Relaxed structures from a DFT study of interstitial H in amorphous Ga-Zn oxide (Ga:Zn = 2:1)

They can include metastable forms and reference structures, such as a clean host or a free molecule. Learned potentials proposed many of the starting structures, and made any amorphous part.

A periodic cell (Ga48HO96Zn24, charge +1), relaxed in r2SCAN:
169
Lattice="12.835 0 0 0 12.835 0 0 0 12.835" pbc="T T T"
O 1.102 12.761 0.041
Ga 9.159 8.001 0.076
Ga 4.997 2.175 0.158
O 1.402 9.958 0.235
Ga 10.879 3.174 0.29
O 9.228 3.759 0.357
O 3.792 8.335 0.396
O 3.007 5.657 0.471
O 8.989 0.318 0.634
O 6.732 2.559 0.555
O 11.542 12.092 0.556
Ga 1.892 1.41 0.699
O 9.382 9.819 0.653
O 10.858 7.218 0.848
O 5.629 5.947 0.928
Ga 3.243 10.02 0.856
O 0.73 6.998 0.986
Ga 0.258 11.173 1.128
O 3.59 1.719 1.221
Ga 7.583 1.163 1.536
Ga 4.142 6.952 1.542
O 6.154 0.045 1.613
O 8.547 7.015 1.566
Zn 1.681 5.509 1.929
O 12.051 9.755 1.904
Zn 10.627 0.375 1.995
O 11.103 2.482 2.006
Ga 6.898 6.592 2.088
Ga 0.115 8.19 2.254
Ga 10.263 9.998 2.287
O 1.056 1.679 2.402
Ga 10.166 6.896 2.613
O 5.578 7.849 2.592
O 3.647 10.586 2.578
O 0.124 4.739 2.658
O 1.049 11.621 2.785
O 8.172 2.161 2.936
Ga 12.664 2.977 2.903
O 4.995 3.784 2.853
O 9.844 11.642 2.952
Zn 5.023 12.045 2.961
Zn 3.711 2.294 3.077
Zn 9.614 3.415 3.126
O 3.186 6.289 3.068
O 1.603 8.643 3.266
Zn 6.782 3.476 3.374
O 11.897 7.26 3.437
O 9.633 8.644 3.386
O 10.27 5.239 3.542
O 7.274 5.427 3.479
Ga 0.567 0.312 3.674
Ga 2.153 10.353 3.678
O 11.586 0.584 3.896
O 4.438 0.768 3.952
Ga 4.113 4.912 3.975
Ga 5.691 9.028 3.978
O 6.163 10.806 4.022
O 2.752 3.63 4.169
Ga 12.158 5.649 4.296
Zn 2.087 7.272 4.533
Ga 10.16 12.017 4.731
O 12.598 3.103 4.763
O 7.096 8.058 4.877
Ga 8.743 8.934 4.975
Ga 6.798 6.19 5.079
O 6.636 2.785 5.23
O 9.644 3.094 5.184
O 1.025 5.659 5.162
O 4.346 9.01 5.207
O 1.331 0.573 5.304
Ga 1.377 3.807 5.33
O 4.998 5.855 5.315
O 8.685 10.767 5.331
Ga 5.423 1.366 5.366
O 2.168 10.625 5.448
Zn 11.227 1.891 5.566
Zn 9.671 4.989 5.551
Ga 6.971 11.355 5.606
O 9.496 0.59 5.832
O 11.465 11.288 5.769
Ga 8.215 2.03 5.864
O 6.83 0.322 6.023
O 11.326 5.79 6.042
Ga 2.874 0.659 6.305
O 7.977 5.54 6.32
Ga 3.965 10.51 6.275
O 4.051 2.119 6.415
O 2.508 7.35 6.422
Zn 4.426 7.478 6.405
O 4.267 12.325 6.358
O 9.576 8.398 6.475
Zn 0.13 12.32 6.544
O 12.609 8.573 6.632
Zn 11.033 9.7 6.75
Zn 1.486 9.305 6.898
O 5.996 10.568 7.039
O 1.841 3.891 7.101
O 11.883 1.017 7.268
Ga 1.942 5.786 7.28
Ga 11.995 6.987 7.275
Zn 10.013 12.797 7.586
O 8.077 2.851 7.682
O 3.067 10.082 7.849
Zn 4.773 3.006 7.925
Ga 7.488 4.641 7.9
Zn 9.025 7.283 7.868
Zn 5.787 12.435 7.895
O 2.004 0.543 7.963
O 5.541 7.496 7.951
O 0.506 11.082 8.045
O 5.691 4.6 8.345
O 0.505 6.27 8.347
Zn 1.741 2.461 8.458
Zn 6.056 9.269 8.493
O 10.408 11.002 8.476
O 10.838 7.55 8.606
O 7.865 12.545 8.632
Ga 2.296 11.603 8.678
O 5.888 1.521 8.782
O 3.026 5.928 8.812
O 8.24 5.965 8.938
Ga 4.843 6.141 8.971
Ga 11.796 1.415 9.069
Ga 7.837 1.574 9.055
O 9.973 1.257 9.177
O 4.188 12.244 9.307
Ga 12.066 11.051 9.373
Ga 8.787 11.179 9.5
O 3.392 2.575 9.647
O 0.098 2.75 9.572
O 7.773 9.655 9.553
Ga 4.536 1.085 9.993
Ga 1.433 6.471 9.98
O 12.292 12.727 10.188
Ga 11.313 7.909 10.303
O 5.192 9.383 10.399
O 2.03 10.961 10.412
O 12.274 9.579 10.519
O 2.156 8.024 10.713
Zn 3.985 10.918 10.729
O 8.07 2.029 10.845
O 1.615 4.807 10.828
O 4.886 6.405 10.795
Zn 8.136 6.522 10.759
O 12.59 6.8 11.028
O 9.586 11.802 11.065
Zn 9.655 0.943 11.157
Ga 0.254 3.546 11.224
Ga 2.972 3.623 11.167
O 9.798 7.551 11.222
Ga 6.871 9.438 11.211
Ga 1.219 9.532 11.216
Zn 4.027 8.057 11.302
O 7.225 4.907 11.454
O 5.034 0.873 11.706
O 11.395 1.852 11.899
Ga 12.331 0.226 12.011
O 4.582 3.71 11.985
O 7.408 7.919 12.039
O 1.648 2.628 12.141
Ga 7.86 3.342 12.105
Ga 5.558 5.306 12.072
O 7.136 11.001 12.146
O 12.082 4.449 12.495
O 4.089 11.15 12.599
H 2.468 6.235 12.748
Ga 8.849 11.424 12.717
Ga 12.199 6.344 12.777
Zn 5.687 12.124 12.754

A periodic cell (Ga48HO96Zn24, charge +1), relaxed in HSE06:
169
Lattice="12.835 0 0 0 12.835 0 0 0 12.835" pbc="T T T"
O 1.104 12.772 0.043
Ga 9.159 8.007 0.071
Ga 4.992 2.18 0.152
O 1.4 9.97 0.224
Ga 10.884 3.171 0.286
O 9.237 3.752 0.33
O 3.789 8.343 0.407
O 6.73 2.546 0.537
O 3.003 5.678 0.479
O 11.555 12.098 0.556
O 8.978 0.302 0.663
Ga 1.893 1.416 0.7
O 9.384 9.822 0.651
O 10.844 7.2 0.841
Ga 3.238 10.029 0.847
O 5.628 5.962 0.925
O 0.712 6.992 0.989
Ga 0.254 11.17 1.127
O 3.585 1.742 1.216
Ga 7.575 1.164 1.537
Ga 4.144 6.96 1.546
O 6.148 0.048 1.615
O 8.541 7.032 1.565
Zn 1.679 5.52 1.939
O 12.044 9.748 1.888
Zn 10.624 0.361 1.999
O 11.111 2.492 2.002
Ga 6.897 6.599 2.084
Ga 0.107 8.189 2.25
Ga 10.261 9.991 2.285
O 1.054 1.677 2.401
Ga 10.155 6.897 2.605
O 5.582 7.853 2.595
O 3.622 10.601 2.566
O 0.123 4.73 2.66
O 1.026 11.615 2.786
O 8.167 2.179 2.917
Ga 12.667 2.973 2.907
O 4.998 3.793 2.861
O 9.858 11.628 2.965
Zn 5.02 12.046 2.967
Zn 3.719 2.305 3.078
Zn 9.627 3.406 3.126
O 3.194 6.294 3.07
O 1.585 8.64 3.268
Zn 6.782 3.484 3.381
O 11.882 7.265 3.422
O 9.63 8.644 3.385
O 10.268 5.245 3.542
O 7.277 5.436 3.47
Ga 0.563 0.312 3.671
Ga 2.138 10.35 3.666
O 11.587 0.586 3.892
O 4.445 0.779 3.953
Ga 4.119 4.92 3.976
Ga 5.699 9.021 3.986
O 6.154 10.799 4.026
O 2.764 3.644 4.185
Ga 12.145 5.662 4.282
Zn 2.08 7.267 4.533
Ga 10.143 12.008 4.741
O 12.624 3.079 4.763
O 7.106 8.054 4.874
Ga 8.747 8.934 4.974
O 1.001 5.67 5.132
Ga 6.812 6.189 5.071
O 6.647 2.765 5.227
O 9.653 3.085 5.184
O 4.366 9.005 5.22
O 1.339 0.532 5.297
Ga 1.374 3.839 5.322
O 5.018 5.854 5.306
O 8.667 10.763 5.323
Ga 5.426 1.361 5.368
O 2.174 10.591 5.434
Zn 11.234 1.882 5.562
Zn 9.682 4.979 5.553
Ga 6.957 11.348 5.61
O 9.484 0.586 5.831
O 11.451 11.286 5.768
Ga 8.223 2.033 5.867
O 6.815 0.308 6.031
O 11.33 5.794 6.041
Ga 2.874 0.655 6.301
O 7.982 5.53 6.313
Ga 3.956 10.503 6.27
O 4.255 12.313 6.343
O 4.06 2.103 6.426
O 2.522 7.315 6.419
Zn 4.438 7.465 6.403
O 9.574 8.405 6.475
Zn 0.115 12.318 6.543
O 12.615 8.562 6.646
Zn 11.043 9.689 6.741
Zn 1.485 9.308 6.895
O 5.992 10.573 7.047
O 1.847 3.907 7.091
O 11.876 1.013 7.271
Ga 1.97 5.782 7.313
Ga 12.013 6.973 7.279
Zn 9.997 12.809 7.597
O 8.069 2.85 7.682
O 3.059 10.092 7.843
Zn 4.787 3 7.934
Ga 7.493 4.644 7.897
Zn 9.049 7.278 7.871
Zn 5.773 12.441 7.881
O 2.006 0.547 7.956
O 5.537 7.496 7.962
O 0.5 11.09 8.048
O 5.698 4.605 8.338
O 0.523 6.271 8.356
Zn 1.745 2.468 8.454
Zn 6.051 9.271 8.501
O 10.406 11.011 8.491
O 10.855 7.53 8.608
O 7.889 12.56 8.629
Ga 2.289 11.608 8.672
O 5.887 1.515 8.793
O 3.04 5.929 8.837
O 8.25 5.958 8.934
Ga 4.856 6.141 8.982
Ga 11.803 1.413 9.068
Ga 7.831 1.578 9.055
O 9.986 1.28 9.175
O 4.18 12.252 9.303
Ga 12.064 11.054 9.374
Ga 8.788 11.188 9.506
O 0.101 2.744 9.573
O 7.764 9.679 9.563
O 3.393 2.573 9.652
Ga 4.53 1.082 9.994
Ga 1.435 6.471 9.996
O 12.283 12.726 10.194
Ga 11.318 7.904 10.302
O 5.191 9.383 10.41
O 2.024 10.956 10.399
O 12.277 9.576 10.508
O 2.153 8.025 10.723
Zn 3.978 10.916 10.717
O 8.074 2.033 10.837
O 1.616 4.799 10.822
O 4.903 6.408 10.8
Zn 8.151 6.506 10.763
O 12.592 6.802 11.033
Zn 9.663 0.95 11.137
O 9.565 11.814 11.075
Ga 0.256 3.547 11.22
Ga 2.968 3.617 11.169
O 9.808 7.551 11.222
Ga 6.869 9.445 11.215
Ga 1.217 9.534 11.21
Zn 4.029 8.05 11.312
O 7.221 4.902 11.463
O 5.021 0.878 11.706
O 11.397 1.845 11.903
Ga 12.339 0.229 12.014
O 4.57 3.719 11.992
O 7.423 7.927 12.026
O 1.643 2.631 12.141
Ga 7.86 3.337 12.1
Ga 5.558 5.305 12.078
O 7.129 10.995 12.163
O 12.078 4.446 12.481
O 4.088 11.144 12.587
Ga 8.836 11.427 12.724
H 2.461 6.262 12.772
Ga 12.189 6.338 12.775
Zn 5.679 12.125 12.759

A periodic cell (Ga48HO96Zn24, charge -1), relaxed in r2SCAN:
169
Lattice="12.835 0 0 0 12.835 0 0 0 12.835" pbc="T T T"
Ga 4.95 2.206 0.04
Ga 9.169 8.014 0.073
O 1.162 12.828 0.06
Ga 11.006 3.221 0.248
O 1.43 9.992 0.244
O 9.287 3.673 0.413
O 3.78 8.277 0.395
O 6.704 2.531 0.506
O 2.93 5.512 0.541
O 11.605 12.137 0.541
O 8.997 0.313 0.612
O 9.377 9.841 0.639
Ga 1.93 1.472 0.789
O 5.629 5.933 0.859
O 10.852 7.308 0.88
Ga 3.272 9.971 0.862
O 0.701 7.077 1.062
Ga 0.298 11.224 1.128
O 3.692 1.621 1.232
Ga 7.579 1.155 1.505
Ga 4.065 6.818 1.458
O 8.53 7.01 1.548
O 6.269 12.747 1.61
Zn 10.655 0.404 1.948
Zn 1.603 5.532 1.906
O 12.059 9.818 1.932
O 11.185 2.489 1.983
Ga 6.867 6.59 2.05
Ga 0.082 8.242 2.325
Ga 10.262 10.037 2.268
O 1.145 1.677 2.53
Ga 10.143 6.924 2.619
O 5.547 7.814 2.572
O 3.676 10.56 2.577
O 0.085 4.758 2.705
O 1.091 11.636 2.795
O 8.176 2.175 2.889
Ga 12.721 2.977 2.928
O 4.999 3.809 2.854
O 9.857 11.682 2.936
Zn 5.062 12.031 2.941
Zn 9.638 3.426 3.018
Zn 3.739 2.301 3.067
O 3.163 6.298 3.067
O 1.582 8.667 3.319
Zn 6.788 3.477 3.355
O 7.27 5.43 3.446
O 9.611 8.679 3.357
O 10.248 5.259 3.528
O 11.858 7.294 3.489
Ga 0.599 0.305 3.722
Ga 2.182 10.362 3.685
O 11.613 0.579 3.901
O 4.523 0.776 3.902
Ga 5.691 9 3.945
Ga 4.099 4.928 3.967
O 6.189 10.774 4.005
O 2.766 3.63 4.194
Ga 12.156 5.665 4.309
Zn 2.095 7.264 4.533
Ga 10.219 12.036 4.714
O 12.637 3.093 4.796
O 7.114 8.053 4.856
Ga 8.754 8.943 4.969
O 9.678 3.084 5.121
Ga 6.809 6.185 5.053
O 6.676 2.786 5.21
O 1.019 5.671 5.174
O 4.374 9.012 5.208
O 1.369 0.548 5.344
Ga 5.455 1.366 5.349
O 5.01 5.865 5.299
O 8.72 10.773 5.318
Ga 1.402 3.823 5.374
Zn 9.681 4.969 5.516
O 2.197 10.621 5.456
Zn 11.256 1.887 5.565
Ga 7.001 11.349 5.575
O 11.516 11.271 5.738
O 9.531 0.592 5.816
Ga 8.256 2.031 5.83
O 6.869 0.315 5.976
O 11.326 5.783 6.063
O 8 5.541 6.29
Ga 3.991 10.517 6.269
O 4.297 12.33 6.333
Ga 2.905 0.681 6.358
O 4.094 2.122 6.38
O 2.531 7.352 6.416
Zn 4.447 7.479 6.406
O 9.595 8.403 6.465
O 12.632 8.559 6.607
Zn 0.167 12.31 6.576
Zn 11.066 9.703 6.75
Zn 1.508 9.301 6.898
O 6.034 10.573 7.024
O 1.874 3.924 7.141
O 11.885 0.985 7.264
Ga 1.984 5.801 7.315
Ga 12.025 6.985 7.284
Zn 10.016 12.808 7.594
O 8.151 2.856 7.652
O 3.104 10.068 7.844
Ga 7.53 4.632 7.871
Zn 9.057 7.293 7.868
O 5.599 7.483 7.923
Zn 5.836 12.438 7.869
O 2.009 0.501 7.977
Zn 4.773 2.986 7.964
O 0.537 11.038 8.051
O 5.739 4.6 8.296
O 0.549 6.323 8.379
Zn 6.072 9.264 8.469
O 10.463 10.978 8.458
Zn 1.873 2.494 8.637
O 10.87 7.588 8.609
O 7.996 12.525 8.556
O 6.007 1.45 8.743
Ga 2.339 11.595 8.678
O 3.081 6.04 8.815
O 8.271 5.963 8.923
Ga 7.914 1.563 9.032
Ga 4.904 6.126 8.961
Ga 11.858 1.416 9.066
O 10.025 1.276 9.175
O 4.257 12.207 9.284
Ga 12.101 11.069 9.383
O 3.574 2.526 9.464
O 7.814 9.631 9.516
Ga 8.84 11.149 9.472
O 0.231 2.626 9.646
Ga 4.576 1.087 9.938
H 11.369 4.693 9.851
Ga 1.533 6.574 10
O 12.319 12.728 10.2
Ga 11.344 7.937 10.312
O 5.224 9.362 10.367
O 2.061 11.009 10.425
O 12.295 9.616 10.54
Ga 12.619 4.186 10.618
O 2.239 8.14 10.658
Zn 4.026 10.91 10.714
O 8.101 2.011 10.834
O 1.532 4.875 10.761
O 4.996 6.421 10.777
Zn 8.168 6.495 10.757
O 9.602 11.778 11.043
O 12.672 6.949 11.088
Zn 9.693 0.928 11.159
O 9.833 7.531 11.228
Ga 6.899 9.431 11.172
Ga 1.244 9.579 11.228
Zn 4.079 8.032 11.318
O 7.278 4.859 11.458
O 5.076 0.847 11.66
O 11.311 1.814 11.912
Ga 12.412 0.329 12.012
O 4.446 3.744 11.957
Ga 5.582 5.223 12.015
O 7.441 7.922 12.013
Ga 7.93 3.299 12.128
Ga 2.616 4.215 12.126
O 7.141 11.003 12.087
O 12.072 4.584 12.473
O 1.49 2.898 12.638
O 4.159 11.056 12.591
Ga 8.835 11.436 12.688
Zn 5.693 12.136 12.734
Ga 12.209 6.425 12.815

A periodic cell (Ga48HO96Zn24, charge -1), relaxed in HSE06:
169
Lattice="12.835 0 0 0 12.835 0 0 0 12.835" pbc="T T T"
Ga 4.947 2.205 0.035
O 1.163 0.004 0.062
Ga 9.168 8.021 0.07
Ga 11.008 3.217 0.244
O 1.43 10.003 0.234
O 9.293 3.67 0.387
O 3.777 8.28 0.405
O 6.704 2.519 0.486
O 2.932 5.516 0.549
O 11.617 12.142 0.541
O 8.987 0.299 0.638
O 9.381 9.844 0.639
Ga 1.929 1.478 0.791
O 5.63 5.944 0.86
O 10.837 7.289 0.871
Ga 3.27 9.976 0.854
O 0.681 7.07 1.06
Ga 0.295 11.22 1.127
O 3.687 1.641 1.229
Ga 7.572 1.158 1.505
Ga 4.065 6.82 1.46
O 8.523 7.03 1.549
O 6.256 12.761 1.611
Zn 10.652 0.392 1.949
Zn 1.6 5.545 1.913
O 12.054 9.809 1.913
O 11.189 2.498 1.981
Ga 6.866 6.598 2.049
Ga 0.075 8.241 2.317
Ga 10.262 10.03 2.267
O 1.139 1.674 2.529
Ga 10.135 6.925 2.611
O 5.552 7.818 2.575
O 3.651 10.575 2.565
O 0.086 4.751 2.71
O 1.067 11.63 2.797
O 8.172 2.194 2.869
Ga 12.721 2.974 2.93
O 5.003 3.815 2.863
O 9.874 11.669 2.946
Zn 5.06 12.031 2.946
Zn 9.651 3.42 3.021
Zn 3.751 2.309 3.069
O 3.171 6.3 3.069
O 1.567 8.664 3.317
Zn 6.79 3.486 3.363
O 7.274 5.439 3.44
O 9.613 8.678 3.358
O 10.247 5.267 3.528
O 11.847 7.297 3.472
Ga 0.594 0.307 3.718
Ga 2.166 10.359 3.672
O 11.613 0.58 3.902
O 4.526 0.781 3.908
Ga 4.104 4.934 3.968
Ga 5.7 8.993 3.953
O 6.179 10.767 4.009
O 2.777 3.642 4.208
Ga 12.145 5.678 4.294
Zn 2.089 7.261 4.532
Ga 10.205 12.033 4.721
O 12.661 3.073 4.795
O 7.124 8.049 4.853
Ga 6.822 6.186 5.047
Ga 8.758 8.945 4.967
O 9.685 3.081 5.125
O 0.999 5.681 5.149
O 6.689 2.764 5.206
O 4.394 9.004 5.22
O 1.376 0.509 5.334
O 5.028 5.863 5.291
O 8.703 10.771 5.306
Ga 5.461 1.359 5.35
Ga 1.399 3.852 5.364
O 2.205 10.59 5.441
Zn 9.691 4.965 5.518
Zn 11.264 1.883 5.562
Ga 6.987 11.34 5.58
O 11.497 11.276 5.747
O 9.519 0.592 5.815
Ga 8.266 2.038 5.837
O 6.853 0.298 5.988
O 11.328 5.793 6.059
Ga 2.906 0.67 6.348
O 8.002 5.532 6.286
Ga 3.983 10.505 6.265
O 4.286 12.312 6.321
O 4.104 2.1 6.389
O 2.542 7.321 6.413
Zn 4.457 7.464 6.404
O 9.586 8.414 6.468
O 12.632 8.556 6.623
Zn 0.155 12.312 6.576
Zn 11.066 9.7 6.754
Zn 1.503 9.309 6.893
O 6.031 10.573 7.031
O 1.879 3.94 7.128
O 11.883 0.987 7.266
Ga 2.003 5.799 7.34
Ga 12.039 6.977 7.287
Zn 10.011 12.819 7.6
O 8.141 2.856 7.654
O 3.095 10.075 7.839
Ga 7.529 4.636 7.87
Zn 9.078 7.284 7.869
O 5.59 7.481 7.937
Zn 5.815 12.442 7.853
O 2.014 0.5 7.966
Zn 4.782 2.978 7.973
O 0.533 11.048 8.053
O 5.741 4.604 8.293
O 0.562 6.327 8.383
Zn 6.071 9.262 8.477
O 10.465 10.985 8.475
Zn 1.878 2.492 8.628
O 10.883 7.575 8.609
O 8.02 12.539 8.558
Ga 2.335 11.599 8.672
O 6.006 1.439 8.752
O 3.086 6.04 8.835
O 8.276 5.957 8.919
Ga 7.908 1.564 9.031
Ga 4.908 6.123 8.973
Ga 11.865 1.419 9.065
O 10.039 1.299 9.172
O 4.248 12.21 9.281
Ga 12.104 11.074 9.386
O 3.577 2.516 9.462
O 7.807 9.655 9.527
Ga 8.842 11.159 9.478
O 0.233 2.631 9.638
H 11.384 4.7 9.839
Ga 4.573 1.081 9.94
Ga 1.531 6.576 10.011
O 12.315 12.73 10.205
Ga 11.346 7.938 10.31
O 5.226 9.359 10.378
O 2.056 11.004 10.412
O 12.299 9.615 10.531
Ga 12.629 4.187 10.617
O 2.234 8.138 10.67
Zn 4.019 10.905 10.703
O 8.107 2.016 10.824
O 1.534 4.883 10.775
O 4.996 6.413 10.785
Zn 8.182 6.483 10.761
Zn 9.704 0.936 11.138
O 12.668 6.952 11.089
O 9.585 11.79 11.051
O 9.839 7.539 11.227
Ga 6.899 9.438 11.177
Ga 1.242 9.581 11.223
Zn 4.079 8.026 11.326
O 7.274 4.857 11.467
O 5.064 0.847 11.66
O 11.315 1.807 11.92
Ga 12.417 0.329 12.014
O 4.443 3.749 11.969
Ga 5.582 5.222 12.024
O 7.454 7.929 12.002
Ga 7.93 3.295 12.12
Ga 2.617 4.222 12.139
O 7.139 10.996 12.105
O 12.064 4.582 12.463
O 1.497 2.906 12.648
O 4.161 11.045 12.58
Ga 8.829 11.439 12.694
Zn 5.688 12.133 12.739
Ga 12.198 6.419 12.808

A periodic cell (Ga48HO96Zn24, charge +1), relaxed in r2SCAN:
169
Lattice="12.835 0 0 0 12.835 0 0 0 12.835" pbc="T T T"
Ga 4.938 2.211 0.037
Ga 9.142 8.018 0.046
O 1.123 12.828 0.004
Ga 10.87 3.162 0.244
O 1.407 9.993 0.222
O 9.203 3.702 0.395
O 3.661 8.236 0.427
O 6.679 2.542 0.496
O 11.564 12.101 0.537
O 8.973 0.314 0.611
O 9.367 9.83 0.626
H 1.549 6.711 0.729
Ga 1.853 1.451 0.761
O 2.748 5.562 0.832
O 10.847 7.231 0.828
O 5.584 5.951 0.921
O 0.638 7.085 0.856
Ga 3.247 9.975 0.854
Ga 0.26 11.185 1.116
O 3.578 1.792 1.191
Ga 7.547 1.16 1.491
O 8.52 7 1.517
Ga 4.086 6.895 1.594
O 6.17 12.823 1.582
O 12.042 9.761 1.877
Zn 10.601 0.377 1.961
O 11.08 2.451 1.962
Ga 6.867 6.619 2.071
Ga 0.096 8.212 2.265
Ga 10.25 10.01 2.257
O 1.058 1.68 2.465
Zn 1.884 5.065 2.525
O 0.03 4.705 2.568
Ga 10.123 6.9 2.578
O 5.567 7.881 2.563
O 3.652 10.575 2.563
O 1.048 11.623 2.768
O 8.152 2.154 2.887
Ga 12.599 2.938 2.908
O 5.018 3.809 2.917
O 9.861 11.649 2.94
Zn 5.039 12.033 2.94
Zn 3.761 2.313 3.057
Zn 9.593 3.413 3.062
O 3.296 6.342 3.233
O 1.608 8.636 3.226
O 9.604 8.649 3.338
Zn 6.821 3.489 3.371
O 11.863 7.261 3.38
O 10.232 5.247 3.513
O 7.247 5.46 3.47
Ga 0.562 0.296 3.69
Ga 2.156 10.357 3.653
O 11.586 0.602 3.886
O 4.476 0.782 3.902
O 2.683 3.747 4.024
Ga 5.681 9.023 3.978
O 6.152 10.799 4.027
Ga 4.229 4.933 4.088
Ga 12.107 5.644 4.232
Zn 2.076 7.329 4.571
Ga 10.189 12.024 4.723
O 12.595 3.113 4.766
O 7.104 8.074 4.872
Ga 8.754 8.95 4.949
O 0.998 5.676 4.969
O 9.649 3.079 5.127
Ga 6.853 6.214 5.097
O 6.659 2.795 5.216
O 4.35 8.988 5.223
O 1.346 0.565 5.297
Ga 5.438 1.374 5.338
Ga 1.354 3.86 5.321
O 8.7 10.777 5.309
O 5.081 5.827 5.438
O 2.177 10.605 5.421
Zn 9.702 4.951 5.549
Zn 11.229 1.887 5.567
Ga 6.986 11.36 5.593
O 11.512 11.275 5.726
O 9.519 0.591 5.824
Ga 8.227 2.019 5.847
O 6.849 0.329 5.981
O 11.351 5.778 6.021
Ga 2.883 0.69 6.305
O 4.053 2.159 6.331
O 8.036 5.555 6.323
Ga 3.969 10.519 6.254
O 4.27 12.339 6.322
O 2.53 7.275 6.43
O 9.603 8.394 6.428
Zn 4.441 7.481 6.45
O 12.643 8.546 6.573
Zn 0.144 12.339 6.555
Zn 11.065 9.691 6.717
Zn 1.466 9.354 6.914
O 6.003 10.582 7.031
O 1.869 3.926 7.064
O 11.891 1.026 7.259
Ga 12.038 6.971 7.255
Ga 2.016 5.772 7.375
Zn 9.984 12.824 7.607
O 8.117 2.85 7.657
Zn 9.055 7.256 7.808
O 3.074 10.083 7.827
O 1.975 0.525 7.93
Zn 4.742 2.997 7.947
Ga 7.508 4.631 7.888
Zn 5.782 12.439 7.868
O 5.567 7.48 7.979
O 0.521 11.054 8.022
O 5.723 4.594 8.338
O 0.524 6.256 8.364
O 10.434 10.991 8.445
Zn 1.848 2.487 8.53
Zn 6.052 9.269 8.48
O 10.861 7.583 8.556
O 7.977 12.543 8.562
O 5.946 1.45 8.735
Ga 2.319 11.618 8.661
O 3.049 5.981 8.886
O 8.289 5.952 8.917
Ga 7.845 1.566 9.025
Ga 4.876 6.114 9.009
Ga 11.84 1.439 9.055
O 10.02 1.307 9.174
Ga 12.078 11.074 9.344
O 4.196 12.224 9.275
O 3.51 2.551 9.448
O 7.776 9.653 9.531
Ga 8.816 11.155 9.473
O 0.175 2.744 9.591
Ga 4.505 1.106 9.926
Ga 1.434 6.525 10.016
O 12.318 12.74 10.163
Ga 11.302 7.972 10.254
O 5.182 9.364 10.383
O 2.029 11.008 10.401
O 12.267 9.624 10.511
Zn 8.156 6.535 10.716
O 2.159 8.093 10.693
Zn 3.99 10.916 10.7
O 8.071 2.006 10.823
O 4.933 6.436 10.825
O 1.609 4.927 10.961
O 12.571 6.873 10.987
O 9.602 11.791 11.04
Zn 9.671 0.933 11.115
Ga 0.311 3.596 11.195
O 9.815 7.558 11.204
Ga 6.859 9.441 11.181
Ga 1.215 9.582 11.2
Zn 4.014 8.055 11.324
O 7.273 4.891 11.434
O 4.996 0.864 11.653
O 11.378 1.832 11.875
Ga 12.339 0.234 11.986
O 7.409 7.918 12.002
Ga 7.87 3.306 12.091
O 4.47 3.832 12.064
Ga 5.634 5.311 12.055
O 7.126 11.013 12.095
Ga 2.733 4.355 12.303
O 11.952 4.481 12.345
O 1.508 2.911 12.505
O 4.15 11.033 12.577
Ga 12.082 6.326 12.67
Ga 8.827 11.433 12.68
Zn 5.668 12.139 12.708
